Relaxed point defects in ScRhAl5 (P4/mmm)

Each is one defect in a periodic cell, named by the atoms that it adds and removes. Nearby atoms may have rearranged, and its site needn't be the most stable one. Unless it was free, the lattice is the bulk crystal's, which may come from another functional.

One interstitial Cl atom (Al50ClRh10Sc10), relaxed in r2SCAN with the lattice free:
71
Lattice="-8.435 4.2115 -6.7005 4.2082 8.4634 6.7375 4.2399 8.4346 -6.7212" pbc="T T T"
Rh -4.191 12.64 -10.063
Al -2.087 12.028 -8.951
Al -6.303 8.405 -8.696
Al -2.071 8.475 -8.722
Al -4.341 10.512 -8.705
Al 0.147 10.51 -8.745
Cl -1.426 14.157 -8.225
Al -6.301 6.33 -6.73
Sc -4.196 8.447 -6.715
Sc 0.036 8.447 -6.719
Al -2.082 10.543 -6.695
Al 2.161 10.553 -6.706
Sc 0.036 12.666 -6.729
Sc 0.05 16.947 -6.702
Al -2.237 14.949 -6.268
Al -6.299 4.268 -4.779
Al -4.239 6.33 -4.785
Al 0.016 6.354 -4.725
Al -6.295 8.413 -4.686
Al -2.079 8.436 -4.722
Al 2.143 8.441 -4.729
Al -4.203 10.566 -4.705
Al 0.043 10.559 -4.727
Al 4.291 10.551 -4.706
Al -2.099 12.663 -4.717
Al 2.154 12.657 -4.724
Al 0.049 14.802 -4.721
Al 2.138 16.9 -4.708
Al 0.069 19.022 -4.706
Rh -4.107 4.132 -3.489
Rh 0.034 4.241 -3.357
Rh 0.028 8.464 -3.366
Rh 0.035 12.676 -3.382
Rh 4.257 12.674 -3.35
Rh 4.248 16.88 -3.357
Rh -4.167 8.461 -3.347
Rh -4.21 12.68 -3.336
Rh 0.026 16.905 -3.334
Al -3.538 6.351 -2.244
Al 0.049 2.109 -1.998
Al -2.05 4.111 -2.014
Al -0.009 6.346 -1.998
Al 2.118 8.446 -2.01
Al -2.043 8.61 -1.986
Al -4.196 10.585 -1.986
Al 0.053 10.583 -2.006
Al 4.1 10.577 -2.007
Al -2.081 12.682 -2.007
Al 2.127 12.71 -2.003
Al 6.35 12.838 -2.008
Al 0.028 14.788 -2.005
Al 4.221 14.803 -1.987
Sc 0.037 4.221 0.009
Al -2.072 6.348 0.027
Al 2.116 6.334 0.017
Sc 0.029 8.444 -0.002
Sc 4.194 8.439 0.003
Al -2.092 10.584 0.022
Al 2.1 10.575 -0.006
Sc -4.21 12.688 0.017
Sc 0.011 12.685 -0.017
Sc 4.234 12.709 0.003
Al 2.128 14.805 0
Al 6.351 14.834 0.01
Al 0.015 6.339 2.014
Al 2.11 8.428 2.005
Al 0.027 10.525 1.957
Al 2.163 12.713 1.959
Al 4.089 10.581 2.052
Al 6.357 12.853 2.052
Al 2.122 8.448 4.726
